Relaxed point defects in ZnTiO3 (R-3)

Each is one defect in a periodic cell, named by the atoms that it adds and removes. Nearby atoms may have rearranged, and its site needn't be the most stable one. Unless it was free, the lattice is the bulk crystal's, which may come from another functional.

One O vacancy (O47Ti16Zn16), relaxed in r2SCAN:
79
Lattice="5.0711 8.7833 0 5.0711 -8.7833 0 0 5.8555 -9.2492" pbc="T T T"
Ti 5.071 -0.009 -8.974
Ti 2.56 4.383 -8.966
Ti 7.619 4.383 -8.983
Ti 5.072 8.772 -8.942
O 6.061 -1.388 -8.158
O 3.393 -0.173 -8.152
O 5.796 1.498 -8.226
O 8.595 3.007 -8.163
O 0.859 4.215 -8.169
O 5.954 4.238 -8.205
O 8.318 5.922 -8.163
O 5.792 10.307 -8.152
O 3.526 3.025 -8.147
O 3.251 5.908 -8.133
O 6.049 7.388 -8.149
O 3.388 8.629 -8.149
Zn 5.083 -2.942 -7.344
Zn 2.58 1.469 -7.319
Zn 7.541 1.507 -7.304
Zn 5.087 5.81 -7.293
Zn 2.548 7.329 -6.574
Zn 7.608 7.317 -6.585
Zn 5.075 11.701 -6.593
Zn 4.803 3.34 -6.151
O 4.37 -1.524 -5.718
O 6.754 0.17 -5.733
O 4.089 1.409 -5.713
O 1.843 2.862 -5.729
O 6.867 2.869 -5.725
O 9.291 4.554 -5.737
O 1.572 5.761 -5.744
O 6.625 5.76 -5.716
O 4.379 7.226 -5.722
O 6.753 8.939 -5.723
O 4.087 10.16 -5.729
Ti 5.072 0.047 -4.926
Ti 7.622 4.351 -4.928
Ti 5.068 8.79 -4.93
Ti 2.401 4.39 -4.827
Ti 5.023 -2.867 -4.359
Ti 2.533 1.448 -4.331
Ti 7.606 1.451 -4.343
Ti 5.136 5.881 -4.33
O 3.42 5.656 -3.617
O 6.033 -4.291 -3.537
O 3.392 -3.082 -3.528
O 5.779 -1.386 -3.537
O 3.522 0.09 -3.527
O 8.579 0.075 -3.545
O 0.84 1.303 -3.542
O 5.923 1.306 -3.538
O 3.222 2.989 -3.517
O 8.308 2.998 -3.542
O 6.053 4.469 -3.538
O 5.785 7.408 -3.515
Zn 5.061 -5.862 -2.676
Zn 2.555 -1.46 -2.661
Zn 7.621 -1.503 -2.709
Zn 5.066 2.925 -2.671
Zn 5.081 -0.02 -1.92
Zn 2.547 4.369 -1.878
Zn 7.617 4.381 -1.924
Zn 5.077 8.779 -1.935
O 4.374 -4.475 -1.107
O 6.762 -2.777 -1.13
O 4.096 -1.568 -1.092
O 1.846 -0.077 -1.101
O 6.924 -0.075 -1.119
O 4.224 1.612 -1.089
O 9.283 1.612 -1.115
O 1.56 2.804 -1.124
O 6.628 2.828 -1.099
O 4.384 4.305 -1.101
O 6.758 6.005 -1.109
O 4.103 7.206 -1.131
Ti 2.542 1.455 -0.285
Ti 7.607 1.453 -0.298
Ti 5.086 5.849 -0.294
Ti 5.093 -2.946 -0.236
